Relaxed structures: amorphous SiO2/HfO2 with an oxide layer of 75% Ga and 25% Lu

Each slab has the added oxide between SiO2 below and HfO2 above. Learned potentials melted, quenched and relaxed it. DFT then relaxed only its middle, for up to 12 steps.

A slab (Ga6Hf24Lu2O108Si24), relaxed in r2SCAN:
164
Lattice="10.5 0 0 0 10.5 0 0 0 29" pbc="T T F"
O 2.996 5.014 5.243
O 5.366 3.873 5.644
O 5.246 6.572 5.584
Si 4.455 5.193 5.946
O 0.257 4.085 6.207
O 7.318 8.254 6.178
Si 1.819 4.564 6.311
O 7.016 1.911 6.383
O 10.146 8.079 6.532
Si 5.887 7.631 6.669
O 3.101 0.407 6.764
O 2.465 3.141 6.832
Si 5.922 2.995 6.904
O 4.772 8.794 6.921
O 1.563 6.036 6.974
Si 8.675 8.676 7.016
O 8.685 10.321 7.065
Si 8.118 1.306 7.417
Si 0.922 7.451 7.413
O 2.119 8.527 7.35
Si 3.167 1.871 7.512
O 9.255 2.443 7.528
Si 3.418 9.474 7.497
O 4.248 5.209 7.604
O 4.739 2.2 7.66
Si 10.026 3.853 7.661
O 6.521 4.073 7.995
O 6.17 6.789 8.042
O 9.201 5.213 8.061
O 8.483 7.932 8.442
Si 5.619 5.339 8.514
O 7.323 1.287 8.831
O 0.644 3.569 8.815
O 0.328 7.123 8.907
O 2.486 1.594 8.968
Si 9.276 6.598 8.96
O 3.622 9.763 9.1
Si 1.436 2.507 9.777
O 5.201 5.261 10.029
O 0.493 1.339 10.421
Si 7.345 1.694 10.384
O 8.518 6.372 10.399
O 3.855 7.579 10.626
Si 3.325 9.149 10.573
O 1.709 9.358 10.66
O 2.324 3.389 10.822
O 7.923 3.157 10.873
O 8.392 0.7 11.037
O 5.905 1.451 11.115
Si 4.713 6.314 11.162
O 7.587 8.787 11.196
Si 0.781 0 11.323
Si 7.672 7.215 11.537
O 6.134 6.733 11.827
O 10.062 9.594 11.852
O 3.89 9.875 11.893
Si 8.484 9.905 11.952
Si 3.14 3.861 12.139
O 3.768 5.364 12.087
Si 8.32 3.223 12.482
O 4.296 2.807 12.579
O 1.469 0.66 12.661
Si 5.619 1.877 12.661
O 9.738 2.558 12.842
O 8.502 7.225 12.925
O 8.371 4.726 13.044
O 6.986 2.555 13.218
O 2.011 3.868 13.305
Ga 3.069 10.466 13.424
O 8.036 10.228 13.454
O 5.239 0.615 13.711
Si 9.017 5.981 13.832
O 0.109 6.036 13.925
Hf 0.838 2.218 14.041
Ga 1.431 5.107 14.65
O 2.634 1.346 14.741
O 2.822 9.247 14.804
O 6.299 8.707 14.908
Ga 8.748 0.246 15.041
Si 5.926 10.313 14.99
O 2.973 5.907 15.186
O 10.036 1.435 15.311
O 8.346 6.163 15.299
O 5.046 3.187 15.638
O 0.861 3.622 15.589
O 7.037 0.803 15.667
Lu 4.127 7.803 15.678
Ga 4.157 4.686 15.935
O 9.105 9.226 15.991
Ga 2.797 0.233 16.195
Hf 7.743 7.789 16.161
O 4.802 10.111 16.175
O 5.398 6.104 16.266
Hf 6.351 2.544 16.968
O 1.206 0.243 17.14
Lu 10.255 2.61 17.242
O 8.159 3.093 17.212
O 3.557 4.705 17.745
O 6.39 8.065 17.746
O 3.823 7.958 17.828
O 3.608 0.692 17.905
O 8.947 7.623 17.87
O 0.997 7.702 17.877
O 9.25 0.699 17.976
O 9.789 4.681 18.021
Hf 10.386 9.481 17.97
O 6.265 1.073 18.347
O 6.15 4.098 18.318
Hf 5.196 5.989 18.316
Hf 5.121 9.77 18.371
Ga 10.431 6.295 18.539
O 1.332 2.656 18.89
Hf 8.09 4.39 19.165
Hf 2.384 0.952 19.418
Hf 2.562 4.207 19.426
Hf 2.45 7.832 19.395
Hf 7.944 0.726 19.458
O 6.762 6.108 19.529
Hf 7.729 7.869 19.499
O 1.329 9.642 19.51
O 1.457 5.941 19.58
O 9.159 9.489 19.837
O 6.612 9.579 19.753
O 8.742 2.607 19.887
O 3.933 6.165 19.899
O 3.856 9.565 19.918
O 3.678 2.569 19.972
O 9.162 6.178 19.96
O 2.66 0.853 21.567
O 7.911 0.853 21.556
O 2.661 4.331 21.566
O 7.911 4.33 21.558
O 2.673 7.841 21.562
O 7.924 7.841 21.553
O 5.189 0.843 21.762
O 10.441 0.843 21.763
O 5.19 4.336 21.762
O 10.441 4.336 21.763
O 5.2 7.84 21.75
O 10.451 7.84 21.753
Hf 9.324 2.589 22.046
Hf 4.085 6.089 22.044
Hf 9.337 6.088 22.04
Hf 4.084 9.591 22.046
Hf 9.337 9.59 22.038
Hf 4.072 2.59 22.053
Hf 6.668 0.842 23.145
Hf 6.668 4.336 23.146
Hf 1.422 7.838 23.147
Hf 6.674 7.839 23.138
Hf 1.414 0.841 23.154
Hf 1.416 4.336 23.153
O 2.71 2.592 23.535
O 7.961 2.591 23.526
O 2.719 6.089 23.517
O 7.969 6.088 23.508
O 2.718 9.592 23.518
O 7.969 9.593 23.507
O 0.267 2.589 23.576
O 5.519 2.591 23.575
O 0.278 6.092 23.57
O 5.529 6.094 23.566
O 0.277 9.586 23.569
O 5.53 9.587 23.568

A slab (Ga6Hf24Lu2O108Si24), relaxed in r2SCAN:
164
Lattice="10.5 0 0 0 10.5 0 0 0 29" pbc="T T F"
O 10.183 8.895 5.285
O 0.717 1.18 5.508
O 10.373 3.712 5.634
O 9.416 6.224 5.556
O 7.665 4.291 5.905
O 4.187 0.811 6.003
O 5.076 3.48 6.048
Si 0.645 10.102 5.98
Si 9.2 7.764 6.051
O 7.568 8.087 6.104
O 2.205 9.547 6.136
O 2.51 2.918 6.184
Si 9.216 4.729 6.21
Si 0.905 2.618 6.31
O 4.89 8.663 6.458
Si 3.995 2.358 6.577
O 5.842 6.102 6.615
Si 6.223 4.49 6.653
Si 3.746 9.859 6.676
Si 6.169 7.696 6.913
O 10.27 10.38 7.313
O 9.73 7.758 7.585
O 9.373 4.705 7.84
O 0.59 2.769 7.93
O 4.166 2.169 8.197
O 6.368 3.982 8.181
Si 9.988 9.17 8.327
O 3.679 10.112 8.296
O 8.239 1.815 8.427
O 6.127 0.39 8.478
O 6.428 7.874 8.537
Si 10.389 3.931 8.852
O 0.977 9.071 8.947
Si 4.596 0.791 8.959
O 8.571 9.499 9.004
Si 7.672 0.401 9.081
O 3.987 4.658 9.174
O 1.153 4.832 9.273
O 2.602 6.983 9.329
Si 5.63 4.384 9.627
Si 2.624 5.401 9.675
Si 8.079 2.559 9.916
Si 6.851 7.17 9.939
O 9.487 3.398 10.112
O 8.388 6.695 10.086
Si 1.704 8.128 10.09
O 5.92 5.881 10.209
O 6.794 3.415 10.383
O 4.317 1.039 10.504
O 7.82 1.051 10.608
O 0.556 7.454 10.984
O 6.595 8.274 11.13
O 2.682 8.863 11.162
O 2.523 5.242 11.307
O 4.673 3.663 11.429
Ga 9.552 6.692 11.398
Si 4.261 2.04 11.75
O 2.755 2.591 12.209
Si 3.254 4.159 12.197
Si 6.148 8.319 12.669
Si 3.11 8.924 12.739
O 4.777 9.227 12.775
O 5.137 1.412 12.885
O 9.486 6.111 13.054
O 6.108 6.855 13.349
O 2.584 10.31 13.361
O 3.555 4.823 13.633
O 3.018 7.588 13.606
O 9.992 0.022 13.674
O 6.995 9.178 13.78
O 6.264 3.758 13.917
Ga 5.376 5.262 13.942
Hf 5.593 0.212 14.331
Ga 1.232 0.614 14.264
Si 10.018 6.4 14.553
O 7.427 1.3 14.711
Si 8.992 0.703 14.762
O 0.729 7.488 14.884
O 2.058 2.153 14.969
O 0.52 5.101 14.954
O 9.898 1.978 15.125
Lu 2.64 6.24 15.15
O 8.836 7.289 15.311
Ga 7.087 3.14 15.35
O 4.681 1.493 15.627
O 5.053 6.022 15.597
Lu 6.643 7.648 15.599
Ga 10.234 3.631 15.691
O 8.477 4.361 15.653
Ga 10.224 8.753 15.773
O 5.104 9.337 15.818
O 1.149 10.056 15.803
O 8.816 10.028 15.931
Si 3.299 2.261 15.982
O 3.559 3.78 16.49
O 6.553 3.488 17.169
O 2.839 1.413 17.385
O 3.297 6.356 17.383
O 10.12 3.582 17.51
Hf 4.888 5.008 17.525
O 6.727 6.135 17.528
O 9.803 6.186 17.516
O 6.875 8.755 17.521
O 6.723 0.761 17.679
Hf 8.408 4.801 17.743
O 10.117 0.909 17.845
O 10.456 8.822 17.764
Hf 5.076 9.959 17.784
Hf 1.415 10.377 17.751
O 2.986 9.159 18.082
Hf 8.468 10.137 18.08
Hf 6.541 2.248 19.043
O 4.783 3.464 19.006
Hf 10.073 7.261 19.082
Hf 3.283 7.394 19.081
Hf 6.762 7.433 19.146
Hf 3.065 2.383 19.246
Hf 10.18 2.421 19.16
O 8.273 3.393 19.231
O 5.078 8.6 19.258
O 1.45 3.412 19.393
O 8.47 8.617 19.422
O 4.84 0.893 19.473
O 4.913 6.086 19.473
O 1.511 0.809 19.613
O 8.37 6.05 19.613
O 1.444 6.663 19.57
O 8.324 0.906 19.651
O 3.154 2.043 21.255
O 6.653 2.04 21.256
O 10.159 2.045 21.257
O 3.152 7.292 21.254
O 6.656 7.289 21.252
O 10.164 7.295 21.255
O 6.652 4.762 21.449
O 10.153 4.765 21.448
O 6.653 10.012 21.449
O 3.15 4.765 21.452
O 3.155 10.015 21.455
O 10.155 10.015 21.454
Hf 1.404 0.63 21.741
Hf 4.903 0.629 21.74
Hf 8.403 0.627 21.741
Hf 1.402 5.882 21.738
Hf 4.901 5.877 21.734
Hf 8.402 5.877 21.736
Hf 3.149 3.292 22.841
Hf 6.65 3.291 22.84
Hf 10.153 3.294 22.841
Hf 3.154 8.541 22.841
Hf 6.653 8.539 22.838
Hf 10.156 8.543 22.843
O 1.403 2.001 23.214
O 4.901 1.996 23.214
O 8.399 1.996 23.212
O 1.403 7.248 23.214
O 4.904 7.244 23.207
O 8.404 7.246 23.207
O 1.399 4.443 23.267
O 4.902 4.437 23.262
O 8.401 4.438 23.263
O 1.405 9.691 23.271
O 4.905 9.685 23.265
O 8.402 9.687 23.266

A slab (Ga6Hf24Lu2O108Si24), relaxed in r2SCAN:
164
Lattice="10.5 0 0 0 10.5 0 0 0 29" pbc="T T F"
O 1.71 0.561 5.421
O 2.025 3.406 5.548
O 2.77 6.049 5.81
O 9.518 6.581 5.8
O 8.828 3.955 5.859
O 4.935 7.755 5.923
O 2.35 8.626 5.928
O 10.242 9.147 5.894
Si 1.447 2 6.141
O 10.325 1.927 6.264
Si 1.227 9.735 6.264
O 7.623 1.511 6.369
Si 3.375 7.465 6.379
Si 2.111 4.739 6.524
O 7.717 8.217 6.475
Si 8.882 2.516 6.636
Si 9.522 5.212 6.643
Si 9.323 7.994 6.583
Si 6.15 8.318 6.895
O 0.576 4.932 7.023
O 5.924 9.937 6.987
Si 6.875 0.625 7.535
O 2.175 1.933 7.599
O 3.033 4.495 7.82
O 1.116 10.161 7.853
O 8.635 5.38 8.011
O 3.365 7.484 8.004
O 9.944 7.774 8.089
O 8.842 2.826 8.234
O 5.944 7.46 8.275
O 8.086 10.448 8.38
O 5.98 1.523 8.527
Si 1.67 0.915 8.751
Si 8.258 4.146 8.986
Si 4.543 7.228 9.094
O 6.67 3.954 9.209
Si 3.292 4.496 9.38
O 3.054 0.504 9.507
O 4.23 3.235 9.56
Si 10.4 8.172 9.606
Si 5.665 2.601 9.653
O 0.799 1.766 9.812
O 4.157 5.792 9.775
Si 8.261 10.359 10.039
O 1.386 8.643 10.126
O 9.507 9.37 10.145
O 1.956 4.201 10.249
O 4.537 8.235 10.298
O 9.08 4.43 10.367
O 9.988 6.887 10.492
O 8.731 1.148 10.919
O 5.249 1.497 10.887
Si 1.464 2.789 10.934
Si 3.702 0.903 10.953
O 7.127 9.675 11.015
Si 9.013 5.866 11.197
O 7.422 6.181 11.381
O 2.752 2.058 11.594
Si 1.82 9.248 11.611
O 3.335 9.998 11.79
O 0.417 3.078 12.097
Lu 4.332 7.626 12.229
O 0.797 10.33 12.179
O 7.354 3.691 12.328
Ga 9.644 0.433 12.375
O 5.078 5.485 12.444
Ga 9.185 3.383 12.525
Si 6.676 5.177 12.471
O 2.046 7.902 12.5
Si 7.021 9.45 12.636
O 9.511 5.505 12.688
O 6.162 8.193 13.024
O 8.667 9.359 13.197
O 6.414 0.247 13.398
O 9.182 1.703 13.621
O 2.962 4.16 14.129
O 6.917 5.496 14.079
O 9.889 3.956 14.423
O 3.596 7.274 14.442
Ga 1.783 7.591 14.367
O 4.497 1.772 14.491
Ga 1.186 4.418 14.514
Ga 8.725 5.569 14.529
Lu 4.684 5.548 14.606
O 0.445 8.806 14.637
Si 9.339 8.748 14.697
Si 5.78 0.821 14.768
O 8.778 7.291 15.012
O 1.155 6.081 15.351
O 6.946 1.763 15.451
Hf 8.765 2.402 15.471
Hf 3.402 2.853 15.697
O 8.771 9.818 15.791
O 5.231 10.178 15.808
O 8.282 4.303 16.134
O 1.503 3.606 16.234
O 4.601 4.242 16.351
O 9.476 1.633 17.215
O 3.496 1.567 17.332
Hf 1.342 5.327 17.441
O 3.217 6.39 17.506
O 10.005 6.449 17.553
Hf 8.56 10.236 17.706
Hf 4.599 10.3 17.673
O 6.495 5.815 17.838
O 6.615 0.566 17.918
Hf 8.466 5.058 17.94
Ga 4.587 5.008 18.114
O 2.865 9.321 18.055
O 10.403 4.144 18.447
O 7.973 8.454 18.444
O 10.255 9.527 18.533
O 2.676 4.179 18.585
O 5.145 8.646 18.785
O 5.093 3.424 18.984
O 8.038 3.417 18.983
Hf 3.194 7.689 19.029
Hf 9.995 2.324 19.101
Hf 9.958 7.713 19.113
Hf 6.554 2.075 19.219
Hf 3.152 2.379 19.169
Hf 6.529 7.3 19.18
O 1.326 6.762 19.446
O 1.31 1.545 19.567
O 4.713 0.969 19.652
O 8.433 0.984 19.668
O 4.724 6.24 19.686
O 8.382 6.301 19.703
O 3.063 2.291 21.3
O 6.563 2.298 21.305
O 10.057 2.295 21.294
O 3.072 7.54 21.295
O 6.578 7.546 21.299
O 10.062 7.541 21.29
O 3.068 5.012 21.496
O 6.567 5.019 21.502
O 10.067 5.013 21.491
O 3.07 10.264 21.487
O 6.568 10.268 21.494
O 10.065 10.267 21.484
Hf 1.316 0.88 21.773
Hf 4.818 0.883 21.785
Hf 8.316 0.887 21.779
Hf 1.317 6.126 21.777
Hf 4.818 6.131 21.784
Hf 8.32 6.134 21.781
Hf 3.064 3.541 22.887
Hf 6.565 3.548 22.892
Hf 10.063 3.542 22.883
Hf 3.069 8.793 22.878
Hf 6.573 8.796 22.884
Hf 10.068 8.795 22.874
O 1.308 2.246 23.248
O 1.317 7.498 23.243
O 4.811 2.249 23.261
O 8.316 2.253 23.257
O 1.315 4.689 23.311
O 4.812 4.692 23.316
O 8.317 4.697 23.312
O 4.823 7.499 23.254
O 8.328 7.502 23.256
O 1.319 9.94 23.298
O 4.818 9.94 23.308
O 8.321 9.946 23.305

A slab (Ga6Hf24Lu2O108Si24), relaxed in r2SCAN:
164
Lattice="10.5 0 0 0 10.5 0 0 0 29" pbc="T T F"
O 8.546 9.016 5.423
O 9.991 1.163 5.62
O 8.214 6.169 5.653
O 1.482 3.083 6.049
O 9.409 3.753 6.066
O 6.736 4.058 6.249
Si 7.879 7.685 6.187
Si 9.007 10.452 6.175
O 2.165 5.665 6.332
O 6.249 7.796 6.342
O 7.59 0.715 6.392
Si 10.462 2.546 6.409
Si 8.198 4.75 6.496
O 3.49 7.952 6.636
O 4.088 3.887 6.669
Si 2.477 4.132 6.817
O 5.176 10.099 6.858
Si 4.969 8.501 7.08
Si 2.273 7.023 7.23
Si 5.566 3.624 7.297
O 0.841 7.789 7.279
Si 6.334 0.602 7.41
O 9.816 9.944 7.5
O 5.664 2.043 7.61
O 8.616 7.689 7.624
O 10.492 2.224 7.992
Si 10.016 8.405 8.001
O 8.33 4.993 8.113
O 2.137 4.033 8.401
O 5.89 4.426 8.696
O 4.992 8.235 8.669
O 6.987 0.029 8.775
O 2.608 6.528 8.755
Si 7.31 4.896 9.377
Si 0.026 1.694 9.486
O 10.477 8.436 9.533
O 0.951 0.393 9.608
Si 2.509 5.121 9.555
O 8.992 1.431 9.834
O 2.624 9.07 9.815
Si 4.11 8.438 10.06
Si 7.746 0.473 10.152
O 7.195 6.286 10.191
Si 1.105 9.419 10.181
O 3.819 4.573 10.342
O 0.683 2.723 10.509
O 7.627 3.761 10.473
O 1.343 5.187 10.69
O 6.711 1.37 10.999
O 3.777 7.159 11.021
O 4.938 9.441 11.027
O 8.397 9.779 11.033
Si 6.886 2.858 11.597
Si 1.116 3.832 11.566
O 9.14 7.342 11.644
Si 7.614 6.742 11.711
O 0.534 9.342 11.737
Si 4.009 4.165 11.905
Si 9.402 8.897 11.956
O 5.39 3.323 12.066
O 6.729 7.993 12.214
O 2.555 3.457 12.297
Si 5.514 9.021 12.505
O 10.388 3.984 12.619
Si 3.54 6.953 12.639
O 7.944 2.811 12.85
O 7.524 5.549 12.752
O 4.139 5.449 12.891
O 10.276 1.343 12.954
O 2.013 7.015 13.137
Si 9.541 2.695 13.237
O 4.423 8.118 13.334
O 5.914 10.36 13.276
O 9.353 9.158 13.554
Lu 0.78 10.313 13.95
O 2.846 10.476 14.12
Lu 8.376 5.052 14.527
Ga 1.084 6.758 14.671
O 9.462 3.128 14.811
O 9.691 6.676 14.768
Ga 6.365 0.094 14.989
O 4.055 2.815 15.112
O 0.982 8.494 15.468
Hf 9.216 8.536 15.544
O 7.3 9.112 15.473
O 1.555 2.004 15.621
Ga 2.454 3.644 15.621
O 1.634 5.264 15.582
Hf 3.452 0.785 15.66
O 6.588 1.792 15.652
Ga 5.716 3.411 15.664
O 6.66 4.985 15.736
O 9.956 0.036 15.854
O 5.032 10.133 16.266
Hf 10.125 2.003 16.459
O 8.356 2.963 17.249
O 8.249 7.629 17.166
O 2.531 10.404 17.267
O 0.242 3.737 17.445
O 2.959 3.93 17.395
O 0.21 6.973 17.456
O 5.638 6.99 17.526
O 2.756 7.077 17.504
Hf 6.512 8.825 17.489
O 5.715 3.552 17.574
Hf 1.471 8.641 17.587
O 7.539 0.148 17.664
Ga 6.813 1.902 17.777
Ga 6.401 5.317 17.771
Hf 1.388 5.347 17.874
O 10.188 1.503 18.465
O 5.061 1.518 18.588
O 10.289 9.053 18.708
Hf 9.291 3.593 18.936
O 7.891 5.321 18.939
Hf 9.229 7.1 18.891
O 4.992 9.009 18.888
Hf 3.678 0.123 19.011
Hf 4.053 3.462 18.976
Hf 4.103 7.054 18.992
Hf 8.964 0.056 19.063
O 5.09 5.269 19.256
O 10.356 5.361 19.331
O 7.771 8.719 19.431
O 2.478 8.835 19.434
O 2.694 1.878 19.504
O 7.812 1.941 19.52
O 2.592 5.358 19.498
O 3.717 0.084 21.094
O 8.969 0.087 21.102
O 3.716 3.588 21.095
O 8.966 3.59 21.102
O 3.718 7.087 21.094
O 8.969 7.086 21.101
O 1.189 0.092 21.293
O 6.441 0.094 21.293
O 1.188 3.591 21.291
O 6.441 3.593 21.294
O 1.19 7.09 21.292
O 6.442 7.093 21.295
Hf 2.304 1.842 21.578
Hf 7.555 1.842 21.585
Hf 2.304 5.341 21.579
Hf 7.556 5.342 21.587
Hf 2.305 8.841 21.579
Hf 7.557 8.842 21.586
Hf 4.968 0.09 22.679
Hf 10.221 0.091 22.686
Hf 4.969 3.591 22.679
Hf 10.221 3.591 22.685
Hf 4.969 7.091 22.68
Hf 10.221 7.09 22.684
O 3.674 1.839 23.049
O 0.867 1.842 23.106
O 6.115 1.841 23.107
O 8.925 1.843 23.058
O 0.869 5.34 23.105
O 3.676 5.343 23.05
O 6.115 5.341 23.108
O 8.926 5.343 23.061
O 0.868 8.842 23.105
O 3.675 8.839 23.052
O 6.115 8.844 23.107
O 8.927 8.838 23.059

A slab (Ga6Hf24Lu2O108Si24), relaxed in r2SCAN:
164
Lattice="10.5 0 0 0 10.5 0 0 0 29" pbc="T T F"
O 1.194 2.421 5.336
O 9.444 0.815 5.696
O 1.853 4.984 5.719
O 3.773 2.955 5.761
O 1.628 7.661 5.814
O 3.962 6.274 6.04
O 5.391 8.342 5.97
O 7.312 9.922 5.995
O 5.031 0.62 6.11
Si 2.246 3.444 6.054
O 1.341 10.381 6.115
Si 0.433 1.247 6.158
O 9.752 8.802 6.285
Si 2.404 6.354 6.409
O 6.418 5.698 6.541
Si 8.786 10.09 6.548
Si 0.856 8.887 6.552
Si 5.823 9.786 6.584
Si 4.861 2.137 6.668
O 6.269 3.005 6.68
Si 5.295 6.881 6.684
Si 6.443 4.4 7.533
O 0.125 1.775 7.661
O 2.088 3.343 7.653
O 2.34 6.485 8.038
O 1.108 8.76 8.15
O 4.353 1.982 8.22
O 5.719 9.681 8.212
O 8.699 10.322 8.163
O 5.27 7.155 8.286
O 5.158 4.375 8.529
Si 0.986 2.712 8.641
O 7.704 4.504 8.564
Si 1.553 7.498 9.052
Si 5.941 8.342 9.141
O 0.121 3.906 9.289
Si 4.511 3.11 9.361
O 0.266 6.636 9.502
O 7.546 8.493 9.595
Si 8.349 9.96 9.676
O 1.304 1.55 9.753
O 3.153 3.461 10.209
Si 7.81 4.552 10.195
Si 0.109 5.213 10.246
O 7.277 0.496 10.305
O 2.363 7.883 10.377
O 5.469 2.463 10.478
O 5.112 8.516 10.503
O 9.77 10.195 10.468
O 7.979 3.022 10.69
O 6.496 5.323 10.756
O 9.1 5.306 10.798
Si 0.563 0.633 10.885
Si 6.882 1.887 10.993
O 1.33 5.019 11.305
O 1.702 10.116 11.482
Si 2.759 4.308 11.557
O 3.976 5.351 11.707
Si 2.135 8.595 11.827
O 0.326 1.65 12.107
Si 5.559 5.457 12.08
Si 5.107 8.424 12.099
O 6.743 1.73 12.578
O 5.68 6.995 12.589
O 3.578 8.706 12.595
O 1.149 7.766 12.797
O 6.056 9.474 12.872
O 2.629 3.534 13.033
O 6.002 4.344 13.135
O 8.723 0.393 13.666
Hf 1.48 1.651 13.715
Si 7.479 1.361 13.933
O 9.187 4.613 14.027
Ga 7.422 4.437 14.25
O 1.065 10.222 14.422
Ga 0.956 7.325 14.539
Si 6.246 9.448 14.484
Ga 2.809 4.661 14.604
O 3.893 6.021 14.716
O 1.128 5.5 14.751
O 6.378 0.523 14.902
O 3.206 1.301 14.921
O 0.449 2.589 14.95
Ga 9.742 9.976 14.882
O 7.601 2.638 14.959
O 6.95 6.101 14.953
O 4.944 8.687 15.113
O 7.501 8.715 15.094
O 9.879 8.053 15.199
Ga 5.312 6.812 15.365
Lu 2.988 9.687 15.522
Hf 10.246 4.33 15.635
O 1.953 7.933 15.985
Hf 8.262 7.176 16.155
O 2.682 3.827 16.266
O 9.316 0.498 16.364
O 8.636 5.154 16.582
Lu 7.183 1.48 16.9
Hf 3.175 1.929 16.858
O 1.926 0.352 17.187
O 6.161 6.992 17.173
O 4.992 1.599 17.378
O 0.257 3.352 17.578
O 0.725 6.133 17.579
O 6.644 3.474 17.72
O 3.89 8.872 17.672
O 6.862 9.956 17.686
Hf 0.005 0.49 18.008
Hf 2.346 7.607 17.961
Ga 5.633 8.599 18.111
Hf 2.034 4.524 18.174
O 8.471 7.107 18.197
Hf 7.189 5.305 18.305
O 3.324 5.991 18.318
O 8.695 1.556 18.642
O 3.254 3.004 18.703
O 9.544 9.524 18.78
Hf 5.243 2.901 19.201
Hf 10.114 6.528 19.268
Hf 9.829 3.093 19.388
O 8.754 4.853 19.434
O 1.102 7.919 19.536
Hf 7.759 10.134 19.462
O 0.642 1.545 19.66
O 6.348 1.31 19.772
O 5.936 4.748 19.752
O 0.801 4.75 19.794
O 6.492 8.529 19.754
O 4.793 3.075 21.43
O 10.043 3.076 21.429
O 4.792 6.578 21.429
O 10.042 6.578 21.427
O 4.792 10.075 21.428
O 10.042 10.078 21.427
O 2.071 3.069 21.625
O 7.321 3.071 21.626
O 2.071 6.568 21.624
O 7.321 6.568 21.627
O 2.071 10.069 21.624
O 7.32 10.069 21.624
Hf 0.957 1.319 21.913
Hf 6.207 1.319 21.912
Hf 0.958 4.819 21.913
Hf 6.208 4.821 21.914
Hf 0.958 8.319 21.911
Hf 6.208 8.319 21.913
Hf 3.543 3.068 23.015
Hf 8.794 3.07 23.014
Hf 3.543 6.569 23.014
Hf 8.794 6.569 23.013
Hf 3.544 10.068 23.013
Hf 8.794 10.069 23.013
O 2.398 1.318 23.439
O 4.839 1.321 23.385
O 7.649 1.319 23.437
O 10.089 1.324 23.386
O 2.398 4.818 23.439
O 4.838 4.823 23.386
O 7.648 4.819 23.441
O 10.089 4.824 23.383
O 2.398 8.318 23.437
O 4.839 8.324 23.386
O 7.649 8.319 23.438
O 10.089 8.324 23.384

A slab (Ga6Hf24Lu2O108Si24), relaxed in r2SCAN:
164
Lattice="10.5 0 0 0 10.5 0 0 0 29" pbc="T T F"
O 4.05 3.231 5.345
O 6.595 4.036 5.417
O 1.349 4.02 5.597
O 7.47 6.649 5.608
O 6.12 1.372 5.754
O 3.249 5.728 5.828
O 5.039 7.69 5.763
Si 5.555 2.891 5.93
O 9.084 4.483 6.016
O 6.96 9.418 5.965
Si 2.902 4.169 6.077
Si 7.578 5.099 6.182
Si 6.583 7.89 6.244
O 8.576 0.774 6.436
Si 0.034 3.964 6.582
Si 3.808 7.034 6.592
Si 7.029 0.372 6.691
O 2.605 8.134 6.701
O 0.534 10.145 6.934
O 0.008 2.388 6.97
Si 9.966 0.881 7.246
O 5.448 2.96 7.536
Si 1.488 8.949 7.587
O 2.979 3.756 7.669
O 6.995 5.216 7.717
O 0.316 5.029 7.773
O 6.71 7.757 7.869
O 4.504 6.445 7.966
O 0.514 7.755 8.143
O 6.599 0.377 8.315
Si 6.077 6.374 8.435
Si 4.164 3.02 8.493
O 2.411 9.719 8.673
O 9.461 0.794 8.776
Si 0.559 6.25 8.784
O 3.743 1.508 8.901
O 2.111 6.132 9.268
Si 2.631 0.564 9.578
O 1.422 1.605 9.849
O 4.611 3.813 9.812
Si 6.801 0.032 9.898
O 6.083 6.082 10.009
O 10.054 6.073 10.046
O 7.688 9.168 10.178
Si 9.252 1.158 10.359
O 7.637 1.294 10.503
O 1.662 4.134 10.818
Si 5.138 5 10.755
Si 2.318 5.626 10.782
O 9.93 2.522 10.924
O 5.501 10.382 10.858
O 3.003 0.088 11.061
Si 1.056 2.638 11.082
O 3.816 5.72 11.32
O 9.648 10.361 11.311
Si 8.625 9.098 11.523
Si 10.38 6.445 11.604
O 1.488 6.686 11.694
O 9.489 7.762 11.886
Si 4.329 0.044 11.96
O 5.942 4.385 11.973
O 1.546 2.253 12.543
O 10.158 5.348 12.774
O 7.581 9.129 12.758
O 4.488 1.324 13.001
O 4.014 9.294 12.992
Si 6.335 4.462 13.507
O 7.693 5.213 13.814
Ga 2.8 2.026 13.871
O 6.722 2.938 13.981
Ga 0.897 4.632 14.091
Si 7.665 9.115 14.389
Si 3.369 9.72 14.43
O 2.252 0.341 14.471
O 2.517 3.853 14.466
O 5.166 4.987 14.514
Lu 9.179 6.483 14.614
O 7.383 0.128 14.8
O 0.838 6.419 14.814
O 9.044 8.516 14.914
Hf 5.907 1.394 14.955
O 6.493 8.151 15.072
O 10.168 3.9 15.162
O 4.679 10.222 15.307
O 3.124 8.392 15.418
O 4.161 2.316 15.524
Lu 8.222 3.673 15.515
Hf 4.073 4.219 15.926
Ga 1.87 7.145 16.043
O 8.13 5.635 16.319
Hf 5.163 8.618 16.427
O 6.965 2.146 16.497
O 2.843 5.717 16.705
O 5.568 4.471 17.527
O 6.022 10.041 17.624
O 1.157 7.718 17.69
O 6.352 7.41 17.875
O 3.891 7.912 17.919
O 3.149 3.526 18.037
O 1.131 0.38 18.089
O 3.588 0.388 18.097
O 8.635 0.363 18.146
O 8.504 3.694 18.085
Hf 7.531 5.681 18.146
O 8.856 7.422 18.119
Ga 7.64 1.978 18.183
Ga 2.398 5.239 18.412
Hf 7.648 9.055 18.443
Hf 2.308 9.237 18.465
Ga 2.414 1.843 18.565
O 0.737 5.4 19.096
O 6.117 2.074 19.256
O 0.831 2.398 19.412
Hf 4.939 3.833 19.357
Hf 10.316 7.328 19.431
Hf 5.03 0.292 19.484
Hf 10.187 0.408 19.512
Hf 5.025 7.335 19.537
Hf 9.93 3.81 19.567
O 6.106 5.545 19.75
O 3.564 5.635 19.817
O 8.882 5.626 19.941
O 0.894 9.056 19.863
O 6.236 9.053 19.913
O 3.686 2.049 20.034
O 8.874 2.051 20.037
O 3.644 9.123 20.046
O 8.953 9.125 20.006
O 4.806 0.347 21.644
O 10.055 0.348 21.638
O 4.803 3.844 21.645
O 10.053 3.845 21.64
O 4.801 7.342 21.639
O 10.05 7.343 21.633
O 2.276 0.347 21.838
O 7.523 0.343 21.835
O 2.273 3.845 21.839
O 7.522 3.842 21.838
O 2.27 7.345 21.828
O 7.521 7.344 21.827
Hf 3.39 2.096 22.129
Hf 8.639 2.094 22.122
Hf 3.387 5.596 22.123
Hf 8.637 5.594 22.117
Hf 3.387 9.094 22.12
Hf 8.637 9.093 22.115
Hf 0.8 0.343 23.226
Hf 6.051 0.341 23.229
Hf 0.798 3.844 23.228
Hf 6.051 3.843 23.23
Hf 0.798 7.344 23.22
Hf 6.05 7.342 23.223
O 4.753 2.097 23.609
O 7.196 2.091 23.649
O 10.001 2.096 23.6
O 1.943 5.597 23.646
O 4.751 5.597 23.6
O 7.195 5.595 23.644
O 10 5.599 23.596
O 1.945 9.091 23.645
O 4.753 9.092 23.595
O 7.196 9.09 23.645
O 10.002 9.095 23.59
O 1.944 2.095 23.652
